Relaxed crystal structures

As2Se3 (C2/m), relaxed in r2SCAN+D4:
{"group": "C2/m", "cell": {"a": 13.749, "b": 3.731, "c": 9.541, "beta": 94.65}, "sites": [["As", "4i", 0.1156, 0.5, 0.4312], ["As", "4i", 0.2051, 0, 0.1374], ["Se", "4i", 0.0341, 0, 0.289], ["Se", "4i", 0.2721, 0.5, 0.3336], ["Se", "4i", 0.3681, 0, 0.0338]]}

As2Se3 (Pnma), relaxed in r2SCAN+D4:
{"group": "Pnma", "cell": {"a": 11.794, "b": 3.709, "c": 11.512}, "sites": [["As", "4c", 0.5536, 0.25, 0.1743], ["As", "4c", 0.6294, 0.75, 0.4602], ["Se", "4c", 0.6327, 0.75, 0.0567], ["Se", "4c", 0.7072, 0.25, 0.314], ["Se", "4c", 0.4437, 0.75, 0.3772]]}

As2Se3 (C2/m), relaxed in r2SCAN+D4:
{"group": "C2/m", "cell": {"a": 13.738, "b": 3.724, "c": 19.496, "beta": 96.1}, "sites": [["As", "4i", 0.2103, 0, 0.0686], ["As", "4i", 0.111, 0.5, 0.2024], ["As", "4i", 0.0082, 0, 0.3806], ["As", "4i", 0.2582, 0.5, 0.4195], ["Se", "4i", 0.3681, 0, 0.0161], ["Se", "4i", 0.0297, 0, 0.1331], ["Se", "4i", 0.2725, 0.5, 0.1666], ["Se", "4i", 0.9284, 0.5, 0.3111], ["Se", "4i", 0.1688, 0, 0.3375], ["Se", "4i", 0.1365, 0.5, 0.4978]]}

Bi2Se3 (C2/m), no spin, relaxed in r2SCAN+D4:
{"group": "C2/m", "cell": {"a": 14.914, "b": 4.112, "c": 19.928, "beta": 97.4}, "sites": [["Bi", "4i", 0.2052, 0, 0.0741], ["Bi", "4i", 0.0784, 0.5, 0.204], ["Bi", "4i", 0.0099, 0, 0.3992], ["Bi", "4i", 0.2615, 0.5, 0.406], ["Se", "4i", 0.3692, 0, 0.0172], ["Se", "4i", 0.0139, 0, 0.1199], ["Se", "4i", 0.2534, 0.5, 0.1855], ["Se", "4i", 0.9211, 0.5, 0.3245], ["Se", "4i", 0.1577, 0, 0.3306], ["Se", "4i", 0.1404, 0.5, 0.498]]}

As2Se3 (P21/m), relaxed in r2SCAN+D4:
{"group": "P2_1/m", "cell": {"a": 6.832, "b": 3.738, "c": 9.674, "beta": 89.52}, "sites": [["As", "2e", 0.2416, 0.75, 0.4493], ["As", "2e", 0.0798, 0.25, 0.1439], ["Se", "2e", 0.4107, 0.25, 0.3175], ["Se", "2e", 0.9303, 0.75, 0.3274], ["Se", "2e", 0.2386, 0.75, 0.991]]}

As2Se3 (C2/m), relaxed in r2SCAN+D4:
{"group": "C2/m", "cell": {"a": 13.529, "b": 7.554, "c": 9.622, "beta": 90.31}, "sites": [["As", "4i", 0.2523, 0, 0.0228], ["As", "8j", 0.6673, 0.2416, 0.3019], ["As", "4i", 0.4092, 0, 0.3744], ["Se", "4i", 0.0895, 0, 0.1531], ["Se", "4i", 0.5837, 0, 0.1618], ["Se", "8j", 0.8268, 0.2465, 0.1695], ["Se", "4h", 0, 0.2557, 0.5], ["Se", "4i", 0.2539, 0, 0.5098]]}

As2Se3 (C2/m), relaxed in r2SCAN:
{"group": "C2/m", "cell": {"a": 14.138, "b": 3.737, "c": 9.699, "beta": 93.91}, "sites": [["As", "4i", 0.1177, 0.5, 0.4272], ["As", "4i", 0.2067, 0, 0.1366], ["Se", "4i", 0.0378, 0, 0.2907], ["Se", "4i", 0.2697, 0.5, 0.3295], ["Se", "4i", 0.3643, 0, 0.0327]]}
